Relaxed structures from a DFT study of the gas-phase oxidative addition Ru(chd)(CO)2 + HI → RuH(chd)I(CO)2; chd: 1,3-cyclohexadiene

They can include metastable forms and fragments. Learned potentials proposed many of the starting structures.

A free molecule (8 C, 9 H, 1 I, 2 O and 1 Ru atoms, singlet), relaxed in ωB97X-D3(BJ):
21
pbc="F F F"
Ru 0.174 0.7 0.903
C 1.539 -0.506 -0.248
H 2.605 -0.396 -0.042
C 0.711 -1.361 0.574
H 1.137 -1.911 1.415
C -0.673 -1.293 0.318
H -1.334 -1.787 1.038
C -1.199 -1.197 -1.101
H -2.23 -0.819 -1.075
H -1.243 -2.221 -1.512
C -0.319 -0.289 -1.974
H -0.913 0.539 -2.383
H 0.091 -0.845 -2.836
C 0.85 0.279 -1.194
H 1.425 1.061 -1.7
C -0.792 0.763 2.57
O -1.363 0.753 3.552
C 0.886 2.491 0.909
O 1.337 3.533 0.879
H 1.366 0.533 1.932
I -2.055 1.973 -0.026

The reactants' complex (8 C, 9 H, 1 I, 2 O and 1 Ru atoms, singlet), relaxed in ωB97X-D3(BJ):
21
pbc="F F F"
Ru 0.234 -0.847 -0.665
C 1.216 0.005 1.059
H 2.197 -0.318 1.416
C 0.017 -0.606 1.496
H 0.039 -1.474 2.162
C -1.183 -0.146 0.855
H -2.089 -0.723 1.074
C -1.395 1.354 0.682
H -2.21 1.521 -0.04
H -1.734 1.794 1.637
C -0.097 2.029 0.201
H 0.238 2.801 0.917
H -0.26 2.546 -0.758
C 1.006 0.995 0.016
H 1.913 1.386 -0.458
C 1.794 -1.279 -1.662
O 2.748 -1.503 -2.257
C -0.793 -0.206 -2.121
O -1.402 0.305 -2.948
I -0.705 -3.367 -0.632
H 0.466 -4.267 0.022
